Relaxed crystal structures

GaSiBO5 (Cmcm), relaxed in r2SCAN:
{"group": "Cmcm", "cell": {"a": 2.657, "b": 12.07, "c": 9.232}, "sites": [["Ga", "4a", 0, 0, 0], ["Si", "4c", 0, 0.3358, 0.25], ["B", "4c", 0, 0.6226, 0.25], ["O", "4c", 0, 0.1942, 0.25], ["O", "8f", 0, 0.1405, 0.6283], ["O", "8f", 0, 0.4402, 0.6205]]}

GaSiBO5 (Pnma), relaxed in r2SCAN:
{"group": "Pbnm", "cell": {"a": 7.227, "b": 7.633, "c": 5.483}, "sites": [["Ga", "4a", 0, 0, 0], ["B", "4c", 0.1574, 0.3562, 0.25], ["Si", "4c", 0.1205, 0.3577, 0.75], ["O", "4c", 0.3255, 0.448, 0.75], ["O", "4c", 0.3529, 0.404, 0.25], ["O", "4c", 0.5455, -0.0079, 0.75], ["O", "8d", 0.1186, 0.2489, 0.4827]]}

GaSiBO5 (P21), relaxed in r2SCAN:
{"group": "P2_1", "cell": {"a": 5.401, "b": 4.663, "c": 31.826, "beta": 85.8}, "sites": [["Ga", "2a", 0.7507, 0.0355, 0.0004], ["Ga", "2a", 0.3452, 0.5341, 0.1075], ["Ga", "2a", 0.8478, 0.0341, 0.1087], ["Ga", "2a", 0.953, 0, 0.2191], ["Ga", "2a", 0.4389, 0.5491, 0.2125], ["B", "2a", 0.7995, 0.5336, 0.0541], ["B", "2a", 0.2973, 0.0366, 0.0541], ["B", "2a", 0.4004, 0.0385, 0.1612], ["B", "2a", 0.8897, 0.5276, 0.164], ["B", "2a", 0.004, 0.4691, 0.2685], ["Si", "2a", 0.6218, 0.8055, 0.2986], ["Si", "2a", 0.8765, 0.0613, 0.3684], ["Si", "2a", 0.2238, 0.5625, 0.3606], ["Si", "2a", 0.5257, 0.383, 0.4322], ["Si", "2a", 0.1705, 0.0682, 0.4961], ["O", "2a", 0.7995, 0.2371, 0.0541], ["O", "2a", 0.6779, 0.6837, 0.0867], ["O", "2a", 0.9209, 0.6835, 0.0215], ["O", "2a", 0.2967, 0.3334, 0.054], ["O", "2a", 0.1745, 0.8865, 0.0867], ["O", "2a", 0.4205, 0.8867, 0.0217], ["O", "2a", 0.3965, 0.7406, 0.1603], ["O", "2a", 0.2862, 0.1784, 0.1944], ["O", "2a", 0.5201, 0.1857, 0.1282], ["O", "2a", 0.8913, 0.8265, 0.1644], ["O", "2a", 0.7601, 0.3774, 0.1958], ["O", "2a", 0.0156, 0.383, 0.1311], ["O", "2a", 0.1248, 0.6485, 0.2377], ["O", "2a", 0.6121, 0.8519, 0.2466], ["O", "2a", 0.0254, 0.1848, 0.2667], ["O", "2a", 0.8529, 0.5885, 0.2997], ["O", "2a", 0.6747, 0.0539, 0.3325], ["O", "2a", 0.361, 0.6576, 0.3153], ["O", "2a", 0.9842, 0.747, 0.3772], ["O", "2a", 0.1241, 0.2421, 0.3548], ["O", "2a", 0.7423, 0.1776, 0.4118], ["O", "2a", 0.4259, 0.5814, 0.3955], ["O", "2a", 0.6348, 0.583, 0.4678], ["O", "2a", 0.3006, 0.1885, 0.4526], ["O", "2a", 0.0789, 0.7442, 0.4892]]}

GaSiBO5 (P-1), relaxed in r2SCAN:
{"group": "P-1", "cell": {"a": 4.997, "b": 5.555, "c": 6.973, "alpha": 101.78, "beta": 95.87, "gamma": 96.2}, "sites": [["Ga", "2i", 0.6105, 0.2686, 0.0329], ["Si", "2i", 0.1191, 0.1528, 0.269], ["B", "2i", 0.7406, 0.7384, 0.3247], ["O", "2i", -0.0513, 0.3313, 0.1679], ["O", "2i", 0.362, 0.0655, 0.1387], ["O", "2i", 0.5362, 0.6055, 0.1794], ["O", "2i", 0.9322, 0.8996, 0.2753], ["O", "2i", 0.7361, 0.7066, 0.5119]]}

ScSiO2(BO3) (P-1), no spin, relaxed in r2SCAN:
{"group": "P-1", "cell": {"a": 5.173, "b": 5.313, "c": 6.779, "alpha": 89.97, "beta": 94.37, "gamma": 101.35}, "sites": [["Sc", "2i", 0.7076, 0.2999, -0.0236], ["Si", "2i", 0.2128, 0.1496, 0.2734], ["B", "2i", 0.7732, 0.7349, 0.3107], ["O", "2i", 0.0662, 0.3517, 0.1539], ["O", "2i", 0.4536, 0.0697, 0.1661], ["O", "2i", 0.6071, 0.5794, 0.1789], ["O", "2i", 1.0148, 0.8625, 0.2505], ["O", "2i", 0.7093, 0.7652, 0.4989]]}

GaSiBO5 (C2/c), relaxed in r2SCAN:
{"group": "C2/c", "cell": {"a": 10.465, "b": 5.049, "c": 16.689, "beta": 93.51}, "sites": [["Ga", "8f", 0.8768, 0.8879, 0.0348], ["Si", "8f", 0.755, -0.0426, 0.1965], ["B", "8f", 0.6256, 0.1083, 0.0606], ["O", "8f", 0.6871, 0.9474, 0.0078], ["O", "8f", 0.06, 0.8205, 0.0271], ["O", "8f", 0.63, 0.063, 0.1401], ["O", "8f", 0.8737, 0.939, 0.1406], ["O", "8f", 0.7806, 0.1724, 0.2672]]}

GaSiBO5 (P21/c), relaxed in r2SCAN:
{"group": "P2_1/n", "cell": {"a": 5.537, "b": 8.084, "c": 9.235, "beta": 93.69}, "sites": [["Ga", "4e", 0.2503, 0.0573, 0.0453], ["Si", "4e", 0.4763, 0.2486, 0.2875], ["B", "4e", 0.6629, -0.0462, 0.2662], ["O", "4e", 0.2355, 0.2113, 0.1876], ["O", "4e", 0.0539, 0.8716, 0.0739], ["O", "4e", 0.5692, -0.0468, 0.1218], ["O", "4e", 0.5971, 0.0782, 0.3545], ["O", "4e", 0.8304, 0.8404, 0.3129]]}

GaSiBO5 (C2/c), relaxed in r2SCAN:
{"group": "C2/c", "cell": {"a": 8.434, "b": 4.681, "c": 19.106, "beta": 99.78}, "sites": [["Ga", "8f", 0.3344, -0.0003, -0.0002], ["Si", "8f", 0.0338, 0.0038, 0.0886], ["B", "8f", 0.1936, 0.9348, 0.2262], ["O", "8f", 0.1839, 0.1605, 0.0584], ["O", "8f", 0.8611, 0.1621, 0.0597], ["O", "8f", 0.0226, 0.6747, 0.0587], ["O", "8f", 0.0689, 0.0153, 0.1739], ["O", "8f", 0.2838, 0.1425, 0.2651]]}

GaSiBO5 (P21/c), relaxed in r2SCAN:
{"group": "P2_1/n", "cell": {"a": 6.804, "b": 4.713, "c": 11.509, "beta": 89.33}, "sites": [["Ga", "4e", 0.9222, 0.7518, 0.762], ["Si", "4e", 0.2445, 0.4587, 0.9128], ["B", "4e", 0.7308, 0.0602, 0.9519], ["O", "4e", 0.7315, 0.0009, 0.8317], ["O", "4e", 0.0274, 0.5372, 0.872], ["O", "4e", 0.4041, 0.474, 0.8098], ["O", "4e", 0.3148, 0.6706, 1.018], ["O", "4e", 0.2331, 0.1396, -0.0321]]}

GaSiBO5 (P21/c), relaxed in r2SCAN:
{"group": "P2_1/c", "cell": {"a": 8.03, "b": 9.15, "c": 4.885, "beta": 81.29}, "sites": [["Ga", "4e", 0.0071, 0.3403, -0.0633], ["Si", "4e", 0.3371, 0.6794, 0.5943], ["B", "4e", 0.1968, 0.0574, -0.1225], ["O", "4e", 0.1268, 0.0231, 0.6398], ["O", "4e", 0.1332, 0.1687, 1.0524], ["O", "4e", 0.1397, 0.7114, 0.7164], ["O", "4e", 0.3307, 0.9787, 0.9467], ["O", "4e", 0.4257, 0.7005, 0.8695]]}

GaSiBO5 (P21/c), relaxed in r2SCAN:
{"group": "P2_1/c", "cell": {"a": 5.638, "b": 4.978, "c": 14.161, "beta": 105.46}, "sites": [["Ga", "4e", 0.2659, 0.5813, 0.0242], ["Si", "4e", 0.1273, 0.0619, 0.1378], ["B", "4e", 0.7486, 0.6975, 0.1555], ["O", "4e", 0.3165, 0.8766, 0.1017], ["O", "4e", 0.0674, 0.3287, 0.0671], ["O", "4e", 0.6255, 0.5094, 0.0867], ["O", "4e", 0.867, 0.9067, 0.125], ["O", "4e", 0.7605, 0.6601, 0.2512]]}

GaSiBO5 (P1), relaxed in r2SCAN:
{"group": "P1", "cell": {"a": 4.656, "b": 8.039, "c": 22.703, "alpha": 86.96, "beta": 88.74, "gamma": 90.12}, "sites": [["Ga", "1a", 0, 0, 0], ["Ga", "1a", 0.5005, 0.5017, -0.0018], ["Ga", "1a", -0.0153, 0.3232, 0.1014], ["Ga", "1a", 0.4931, 0.8135, 0.1036], ["Ga", "1a", -0.0005, 0.6322, 0.2091], ["Ga", "1a", 0.4787, 0.1428, 0.1902], ["Ga", "1a", 0.0085, 0.6878, 0.8942], ["Ga", "1a", 0.5159, 0.179, 0.897], ["Ga", "1a", 0.0218, 0.3588, 0.8082], ["Ga", "1a", 0.5079, 0.8775, 0.7889], ["B", "1a", -0.0055, 0.6605, 0.0505], ["B", "1a", 0.4934, 0.1587, 0.05], ["B", "1a", -0.0182, 0.9709, 0.1563], ["B", "1a", 0.4847, 0.4797, 0.1534], ["B", "1a", 0.0065, 0.3427, 0.9486], ["B", "1a", 0.5067, 0.8413, 0.9474], ["B", "1a", 0.0176, 0.0214, 0.8443], ["B", "1a", 0.5212, 0.53, 0.8426], ["B", "1a", 0.9229, 0.4406, 0.3072], ["B", "1a", 0.3628, 1.0656, 0.6922], ["Si", "1a", 0.5702, 0.0605, 0.3274], ["Si", "1a", 0.0691, 0.8472, 0.3326], ["Si", "1a", 0.4267, 0.3867, 0.3692], ["Si", "1a", 0.5894, 0.3687, 0.4934], ["Si", "1a", 0.9471, 0.8134, 0.4617], ["Si", "1a", 0.0867, 0.1407, 0.5061], ["Si", "1a", 0.4395, 0.6969, 0.5367], ["Si", "1a", 0.5489, 0.6633, 0.6649], ["Si", "1a", 0.8847, 0.1211, 0.6301], ["Si", "1a", 0.0461, 0.449, 0.671], ["O", "1a", 0.6969, 0.6606, 0.0499], ["O", "1a", 0.1434, 0.809, 0.0517], ["O", "1a", 0.1448, 0.5125, 0.0502], ["O", "1a", 0.1963, 0.1588, 0.051], ["O", "1a", 0.6429, 0.3075, 0.0495], ["O", "1a", 0.6424, 0.0098, 0.0519], ["O", "1a", 0.2794, 0.9688, 0.1555], ["O", "1a", 0.8486, 0.1253, 0.1548], ["O", "1a", 0.827, 0.8261, 0.1568], ["O", "1a", 0.7755, 0.4768, 0.15], ["O", "1a", 0.3415, 0.6292, 0.1571], ["O", "1a", 0.3284, 0.3327, 0.1507], ["O", "1a", 0.3033, 0.3424, 0.9478], ["O", "1a", 0.857, 0.1935, 0.9489], ["O", "1a", 0.8587, 0.4918, 0.9469], ["O", "1a", 0.8042, 0.8421, 0.9478], ["O", "1a", 0.3577, 0.6928, 0.9463], ["O", "1a", 0.357, 0.9896, 0.948], ["O", "1a", 0.7252, 0.0248, 0.846], ["O", "1a", 0.1618, 0.8726, 0.8415], ["O", "1a", 0.1694, 0.1695, 0.8484], ["O", "1a", 0.2234, 0.5324, 0.8423], ["O", "1a", 0.6535, 0.3754, 0.8458], ["O", "1a", 0.676, 0.6746, 0.8415], ["O", "1a", 1.0295, 0.4369, 0.2511], ["O", "1a", 0.4724, 0.1483, 0.2655], ["O", "1a", 0.4103, 0.8832, 0.3384], ["O", "1a", 0.0928, 0.4156, 0.3548], ["O", "1a", 0.4908, 0.1888, 0.377], ["O", "1a", 0.9108, 0.0279, 0.3271], ["O", "1a", 0.6329, 0.4688, 0.3166], ["O", "1a", 0.013, 0.7656, 0.2707], ["O", "1a", 0.9655, 0.7505, 0.3945], ["O", "1a", 0.488, 0.46, 0.4321], ["O", "1a", 0.414, 0.2002, 0.5127], ["O", "1a", 0.1203, 0.7005, 0.5102], ["O", "1a", 0.5515, 0.5065, 0.542], ["O", "1a", 0.9179, 0.3097, 0.4873], ["O", "1a", 0.6225, 0.8097, 0.4881], ["O", "1a", 0.0623, 0.0038, 0.4572], ["O", "1a", 0.9632, 0.0497, 0.5669], ["O", "1a", 0.4517, 0.7608, 0.6037], ["O", "1a", 0.3867, 0.483, 0.6706], ["O", "1a", 0.0762, 1.035, 0.6823], ["O", "1a", 0.4861, 0.748, 0.7265], ["O", "1a", 0.8897, 0.6256, 0.6585], ["O", "1a", 0.5474, 0.0928, 0.6451], ["O", "1a", -0.0373, 0.318, 0.6233], ["O", "1a", 0.9441, 0.3668, 0.7346], ["O", "1a", 0.4484, 1.0744, 0.7488]]}

Ga3SiB2O8(BO3) (P1), no spin, relaxed in r2SCAN:
{"group": "P1", "cell": {"a": 4.596, "b": 8.211, "c": 10.206, "alpha": 101.77, "beta": 87.87, "gamma": 89.95}, "sites": [["Ga", "1a", 0, 0, 0], ["Ga", "1a", 0.5114, 0.4504, -0.0146], ["Ga", "1a", -0.0305, 0.3599, 0.2083], ["Ga", "1a", 0.5104, 0.8518, 0.1901], ["Ga", "1a", 0.0028, 0.5924, 0.7925], ["Ga", "1a", 0.5184, 0.0806, 0.7898], ["B", "1a", 0.0105, 0.6618, 0.1104], ["B", "1a", 0.5053, 0.1854, 0.161], ["B", "1a", 0.0197, 0.262, 0.8169], ["B", "1a", 0.5014, 0.7782, 0.8771], ["B", "1a", 0.9722, 0.2381, 0.5505], ["B", "1a", 0.4826, 0.2307, 0.4279], ["Si", "1a", 0.5905, 0.8416, 0.4953], ["Si", "1a", 0.0897, 0.6281, 0.4886], ["O", "1a", 0.7096, 0.6549, 0.108], ["O", "1a", 0.1386, 0.8156, 0.1192], ["O", "1a", 0.1646, 0.5173, 0.1002], ["O", "1a", 0.1937, 0.1702, 0.1354], ["O", "1a", 0.6489, 0.3135, 0.1], ["O", "1a", 0.6486, 0.0198, 0.1073], ["O", "1a", 0.3175, 0.2733, 0.8685], ["O", "1a", 0.876, 0.122, 0.8664], ["O", "1a", 0.8572, 0.4213, 0.8668], ["O", "1a", 0.7997, 0.7881, 0.8756], ["O", "1a", 0.3713, 0.6261, 0.8691], ["O", "1a", 0.3414, 0.9222, 0.8867], ["O", "1a", 0.4372, 0.6606, 0.4844], ["O", "1a", 0.1828, 0.2271, 0.4479], ["O", "1a", 0.477, -0.0373, 0.6292], ["O", "1a", 0.937, 0.8096, 0.5008], ["O", "1a", 0.6764, 0.2463, 0.5281], ["O", "1a", -0.0096, 0.5137, 0.3533], ["O", "1a", 0.5863, 0.2376, 0.3002], ["O", "1a", 0.5216, 0.9165, 0.3651], ["O", "1a", 1.0034, 0.5494, 0.6169], ["O", "1a", 0.0477, 0.2242, 0.6746]]}

GaSiBO5 (P1), relaxed in r2SCAN:
{"group": "P1", "cell": {"a": 4.648, "b": 8.067, "c": 22.466, "alpha": 95.47, "beta": 90.32, "gamma": 90.22}, "sites": [["Ga", "1a", 0, 0, 0], ["Ga", "1a", 0.5058, 0.4923, 0.0005], ["Ga", "1a", 0.0122, 0.3658, 0.106], ["Ga", "1a", 0.5017, 0.8479, 0.1024], ["Ga", "1a", 0.0113, 0.7178, 0.194], ["Ga", "1a", 0.5003, 0.2138, 0.1987], ["Ga", "1a", 0.0027, 0.6433, 0.8987], ["Ga", "1a", 0.499, 0.1258, 0.894], ["Ga", "1a", 0.0154, 0.2785, 0.8034], ["Ga", "1a", 0.4755, 0.777, 0.8026], ["B", "1a", 0.0061, 0.6753, 0.0508], ["B", "1a", 0.5038, 0.1776, 0.053], ["B", "1a", 0.0004, 0.038, 0.1575], ["B", "1a", 0.5131, 0.5444, 0.18], ["B", "1a", 0.0031, 0.3144, 0.9474], ["B", "1a", 0.5, 0.8171, 0.95], ["B", "1a", 0.005, 0.9454, 0.8224], ["B", "1a", 0.5096, 0.4581, 0.8425], ["B", "1a", 0.444, 0.543, 0.2991], ["B", "1a", 0.9732, 0.9365, 0.7033], ["Si", "1a", 0.0873, 0.923, 0.3254], ["Si", "1a", 0.589, 0.1378, 0.3353], ["Si", "1a", 0.9564, 0.5986, 0.3643], ["Si", "1a", 0.4599, 0.1764, 0.4646], ["Si", "1a", 0.1297, 0.6259, 0.4919], ["Si", "1a", 0.5889, 0.5544, 0.6763], ["Si", "1a", 0.0898, 0.3404, 0.6666], ["Si", "1a", 0.4786, 0.8797, 0.6376], ["Si", "1a", 0.9614, 0.3045, 0.537], ["Si", "1a", 0.6322, 0.8545, 0.5096], ["O", "1a", 0.7096, 0.6738, 0.0508], ["O", "1a", 0.153, 0.8253, 0.0519], ["O", "1a", 0.1562, 0.5281, 0.0517], ["O", "1a", 0.2049, 0.1781, 0.0542], ["O", "1a", 0.6547, 0.3254, 0.0532], ["O", "1a", 0.6508, 0.0293, 0.0533], ["O", "1a", 0.2968, 0.0296, 0.1601], ["O", "1a", 0.8669, 0.1908, 0.1615], ["O", "1a", 0.8439, 0.8934, 0.1515], ["O", "1a", 0.815, 0.5357, 0.1574], ["O", "1a", 0.3677, 0.6896, 0.1574], ["O", "1a", 0.3523, 0.3891, 0.1608], ["O", "1a", 0.3011, 0.3139, 0.9468], ["O", "1a", 0.8499, 0.1665, 0.947], ["O", "1a", 0.8552, 0.4626, 0.9473], ["O", "1a", 0.7966, 0.8199, 0.9494], ["O", "1a", 0.3537, 0.6673, 0.9496], ["O", "1a", 0.3531, 0.9656, 0.9494], ["O", "1a", 0.6945, 0.9583, 0.835], ["O", "1a", 0.1436, 0.8051, 0.8485], ["O", "1a", 0.151, 0.1051, 0.8441], ["O", "1a", 0.2121, 0.4639, 0.8416], ["O", "1a", 0.6429, 0.3042, 0.8379], ["O", "1a", 0.663, 0.6033, 0.8482], ["O", "1a", 0.9864, 0.8437, 0.2611], ["O", "1a", 0.5192, 0.2378, 0.2777], ["O", "1a", 0.9304, 0.1012, 0.3393], ["O", "1a", 0.4293, 0.9579, 0.3263], ["O", "1a", 0.6248, 0.557, 0.3474], ["O", "1a", 0.1539, 0.5219, 0.3085], ["O", "1a", 1.0104, 0.7978, 0.3748], ["O", "1a", 0.4885, 0.236, 0.3979], ["O", "1a", 1.0319, 0.5316, 0.4279], ["O", "1a", 0.4623, 0.6819, 0.491], ["O", "1a", 0.132, 0.184, 0.4877], ["O", "1a", 0.5739, 0.9868, 0.4616], ["O", "1a", 0.5421, 0.57, 0.2438], ["O", "1a", 0.4773, 0.6312, 0.7399], ["O", "1a", 0.0269, 0.2398, 0.7244], ["O", "1a", 0.431, 0.3763, 0.6613], ["O", "1a", 0.9306, 0.5197, 0.6773], ["O", "1a", 0.1507, 0.9247, 0.6553], ["O", "1a", 0.6815, -0.0496, 0.6942], ["O", "1a", 0.5216, 0.6802, 0.6265], ["O", "1a", 0.9854, 0.2437, 0.6038], ["O", "1a", 0.5471, 0.9485, 0.5744], ["O", "1a", 0.9641, 0.7989, 0.5105], ["O", "1a", 0.6327, 0.2977, 0.5139], ["O", "1a", 0.0774, 0.4944, 0.5406], ["O", "1a", 0.0782, 0.9124, 0.7591]]}

GaSiBO5 (P21/c), relaxed in r2SCAN:
{"group": "P2_1/c", "cell": {"a": 8.59, "b": 4.93, "c": 9.01, "beta": 102.54}, "sites": [["Ga", "4e", 0.026, 0.1456, 0.1408], ["Si", "4e", 0.3942, 0.1205, 0.6965], ["B", "4e", 0.2003, 0.1659, 0.4096], ["O", "4e", 0.0754, 0.5356, 0.8304], ["O", "4e", 0.1176, 0.1141, 0.9712], ["O", "4e", 0.2446, 0.2196, 0.7696], ["O", "4e", 0.3221, 0.0486, 0.5204], ["O", "4e", 0.4721, 0.6455, 0.2859]]}

GaSiBO5 (P21/c), relaxed in r2SCAN+rVV10:
{"group": "P2_1/c", "cell": {"a": 8.504, "b": 4.893, "c": 8.989, "beta": 102.02}, "sites": [["Ga", "4e", 0.0266, 0.147, 0.1402], ["Si", "4e", 0.3955, 0.1043, 0.6943], ["B", "4e", 0.2023, 0.1691, 0.4079], ["O", "4e", 0.0744, 0.5312, 0.8308], ["O", "4e", 0.1214, 0.1081, 0.9716], ["O", "4e", 0.2461, 0.2169, 0.7668], ["O", "4e", 0.3253, 0.0481, 0.5164], ["O", "4e", 0.4597, 0.6767, 0.2782]]}
